Relaxed structures: Pm-3m AuZn(100) on I4/mmm Ba2HfS4(001)

5 cells of AuZn(100) on 2 of Ba2HfS4(001), with [02-1] along [1-10]; the film is strained by −0.9% and −0.9% in the plane and +1.8% along its normal. The learned potential PET-MAD placed the film on the substrate, for up to three pairs of terminations. DFT then relaxed up to 6 Å on each side of the interface, with the rest of the substrate held and the rest of the film rigid, and the same atoms of each slab alone.

The interface (20 Au, 12 Ba, 6 Hf, 24 S and 20 Zn atoms), relaxed in r2SCAN+rVV10:
82
Lattice="4.9221 4.9221 0 -4.9221 4.9221 0 0 0 48" pbc="T T F"
S -0.003 4.919 6.897
S 4.919 4.919 6.897
Ba -2.458 2.459 7.316
Ba -2.458 7.381 7.316
Hf -4.921 4.92 9.416
Hf 0.001 4.92 9.416
S 0.004 2.459 9.456
S -2.46 4.919 9.456
S 2.462 4.919 9.456
S 0.004 7.381 9.456
Ba -2.461 2.461 11.69
Ba 2.461 2.461 11.69
S 0 0 12.009
S 0 4.922 12.009
S -2.461 2.461 14.764
S 2.461 2.461 14.764
Ba 0 0 15.083
Ba 0 4.922 15.083
Hf -2.461 2.461 17.321
S 0 2.461 17.321
Hf 2.461 2.461 17.321
S -2.461 4.922 17.321
S 2.461 4.922 17.321
S 0 7.383 17.321
Ba 0 0 19.559
Ba 0 4.922 19.559
S -2.461 2.461 19.878
S 2.461 2.461 19.878
S 0 0 22.633
S 0 4.922 22.633
Ba -2.461 2.461 22.952
Ba 2.461 2.461 22.952
S 0.017 2.473 25.197
Hf -4.902 4.928 25.191
S -2.447 4.925 25.172
Hf 0.011 4.916 25.155
S 2.468 4.922 25.226
S 0 7.377 25.218
Ba 2.435 7.396 27.382
Ba -2.413 7.385 27.468
S 0.019 0.071 27.721
S -0.078 4.885 27.821
Zn -4.051 4.931 29.923
Zn -0.425 3.444 30.005
Zn 0.294 6.014 29.986
Zn 2.731 5.117 30.533
Zn 1.848 2.581 30.637
Au 2.163 7.638 30.639
Au -0.653 8.107 31.097
Au -1.927 5.334 31.352
Au -0.269 1.406 31.811
Au 0.727 4.468 32.117
Zn -4.065 4.275 33.033
Zn -1.46 3.352 33.181
Zn -0.327 6.553 33.232
Zn 1.881 2.359 33.275
Zn 2.75 5.47 33.368
Au -0.185 1.479 34.845
Au -2.208 5.351 34.832
Au -1.199 8.421 34.849
Au 0.698 4.414 34.911
Au 1.654 7.381 34.853
Zn 1.723 2.455 36.388
Zn -1.23 3.439 36.388
Zn -4.184 4.424 36.388
Zn 2.708 5.408 36.388
Zn -0.246 6.393 36.388
Au -0.246 1.47 37.953
Au 0.738 4.423 37.953
Au -2.215 5.407 37.953
Au 1.723 7.376 37.953
Au -1.231 8.361 37.953
Zn 1.722 2.451 39.627
Zn -1.232 3.436 39.627
Zn -4.185 4.42 39.627
Zn 2.706 5.405 39.627
Zn -0.247 6.389 39.627
Au -0.248 1.465 41.07
Au 0.736 4.418 41.07
Au -2.217 5.403 41.07
Au 1.721 7.372 41.07
Au -1.233 8.356 41.07

The strained slab of Pm-3m AuZn(100) alone (20 Au and 20 Zn atoms), relaxed in r2SCAN+rVV10:
40
Lattice="4.9221 4.9221 0 -4.9221 4.9221 0 0 0 25.6" pbc="T T F"
Zn 1.172 1.925 7.377
Zn -1.194 2.959 7.403
Zn 0.196 6.443 7.541
Zn 2.755 5.518 7.627
Zn 0.535 9.285 7.843
Au -1.62 8.048 8.178
Au -1.998 5.214 8.313
Au 0.713 4.203 8.676
Au 1.844 7.483 9.227
Au -0.35 1.38 9.476
Zn -0.36 6.386 10.317
Zn 1.907 2.418 10.391
Zn 2.529 5.124 10.435
Zn -1.156 3.707 10.538
Zn -4.102 4.403 10.711
Au -1.206 8.355 12.123
Au 0.756 4.419 12.187
Au -2.165 5.492 12.166
Au 1.748 7.297 12.151
Au -0.218 1.519 12.254
Zn 1.748 2.465 13.693
Zn -1.205 3.45 13.693
Zn -4.159 4.434 13.693
Zn 2.732 5.418 13.693
Zn -0.221 6.403 13.693
Au -0.221 1.48 15.259
Au 0.763 4.433 15.259
Au -2.19 5.418 15.259
Au 1.747 7.387 15.259
Au -1.206 8.371 15.259
Zn 1.746 2.462 16.933
Zn -1.207 3.446 16.933
Zn -4.16 4.431 16.933
Zn 2.731 5.415 16.933
Zn -0.222 6.4 16.933
Au -0.223 1.475 18.376
Au 0.761 4.429 18.376
Au -2.192 5.413 18.376
Au 1.745 7.382 18.376
Au -1.208 8.367 18.376

The interface (20 Au, 12 Ba, 6 Hf, 24 S and 20 Zn atoms), relaxed in r2SCAN+rVV10:
82
Lattice="4.9221 4.9221 0 -4.9221 4.9221 0 0 0 48" pbc="T T F"
S -0.003 4.919 6.914
S 4.919 4.919 6.914
Ba -2.458 2.459 7.332
Ba -2.458 7.381 7.332
Hf -4.921 4.92 9.433
Hf 0.001 4.92 9.433
S 0.004 2.459 9.473
S -2.46 4.919 9.473
S 2.462 4.919 9.473
S 0.004 7.381 9.473
Ba -2.461 2.461 11.707
Ba 2.461 2.461 11.707
S 0 0 12.026
S 0 4.922 12.026
S -2.461 2.461 14.781
S 2.461 2.461 14.781
Ba 0 0 15.1
Ba 0 4.922 15.1
Hf -2.461 2.461 17.338
S 0 2.461 17.338
Hf 2.461 2.461 17.338
S -2.461 4.922 17.338
S 2.461 4.922 17.338
S 0 7.383 17.338
Ba 0 0 19.576
Ba 0 4.922 19.576
S -2.461 2.461 19.894
S 2.461 2.461 19.894
S 0 0 22.65
S 0 4.922 22.65
Ba -2.461 2.461 22.969
Ba 2.461 2.461 22.969
S -0.014 2.46 25.209
S -2.462 4.929 25.229
Hf -0.001 4.926 25.217
S 2.451 4.924 25.186
Hf 4.913 4.919 25.219
S -0.01 7.391 25.204
Ba 2.413 2.481 27.404
Ba 2.45 7.381 27.426
S 0.01 4.965 27.78
S 4.881 4.961 27.78
Au -0.463 8.45 29.95
Au 1.44 4.818 29.975
Au 0.325 2.021 30.242
Au -1.831 5.731 30.271
Au -2.508 2.812 30.526
Zn 3.384 5.569 31.55
Zn 2.388 2.953 31.609
Zn -3.733 4.797 31.722
Zn 0.288 6.696 31.675
Zn -0.547 3.951 31.779
Au 0.309 1.854 33.275
Au 1.369 4.894 33.262
Au -1.702 5.843 33.321
Au -0.629 8.718 33.306
Au -2.59 2.806 33.402
Zn 2.271 2.877 34.831
Zn -0.617 3.851 34.846
Zn -3.603 4.816 34.88
Zn 3.312 5.773 34.897
Zn 0.317 6.771 34.886
Au 0.339 1.859 36.427
Au -2.614 2.843 36.427
Au 1.324 4.812 36.427
Au -1.63 5.797 36.427
Au -0.645 8.75 36.427
Zn 2.309 2.845 37.993
Zn -0.644 3.829 37.993
Zn -3.597 4.814 37.993
Zn 3.294 5.798 37.993
Zn 0.34 6.783 37.993
Au 0.339 1.859 39.618
Au -2.615 2.843 39.618
Au 1.323 4.812 39.618
Au -1.63 5.797 39.618
Au -0.646 8.75 39.618
Zn 2.307 2.845 41.037
Zn -0.646 3.829 41.037
Zn -3.599 4.814 41.037
Zn 3.292 5.798 41.037
Zn 0.338 6.782 41.037

The strained slab of Pm-3m AuZn(100) alone (20 Au and 20 Zn atoms), relaxed in r2SCAN+rVV10:
40
Lattice="4.9221 4.9221 0 -4.9221 4.9221 0 0 0 24" pbc="T T F"
Au 0.324 1.878 6.662
Au -2.629 2.863 6.662
Au 1.309 4.832 6.662
Au -1.644 5.816 6.662
Au -0.66 8.769 6.662
Zn 2.293 2.863 8.122
Zn -0.66 3.847 8.122
Zn -3.613 4.832 8.122
Zn 3.277 5.816 8.122
Zn 0.324 6.8 8.122
Au 0.324 1.878 9.728
Au -2.629 2.863 9.728
Au 1.308 4.832 9.728
Au -1.645 5.816 9.728
Au -0.66 8.769 9.728
Zn 2.293 2.863 11.27
Zn -0.661 3.847 11.27
Zn -3.614 4.832 11.27
Zn 3.277 5.816 11.27
Zn 0.324 6.8 11.27
Au 0.324 1.878 12.825
Au -2.629 2.862 12.825
Au 1.308 4.831 12.825
Au -1.645 5.816 12.825
Au -0.661 8.769 12.825
Zn 2.294 2.864 14.391
Zn -0.659 3.848 14.391
Zn -3.613 4.833 14.391
Zn 3.278 5.817 14.391
Zn 0.325 6.802 14.391
Au 0.323 1.878 16.015
Au -2.63 2.862 16.015
Au 1.308 4.831 16.015
Au -1.646 5.816 16.015
Au -0.661 8.769 16.015
Zn 2.292 2.864 17.434
Zn -0.662 3.848 17.434
Zn -3.615 4.832 17.434
Zn 3.276 5.817 17.434
Zn 0.323 6.801 17.434
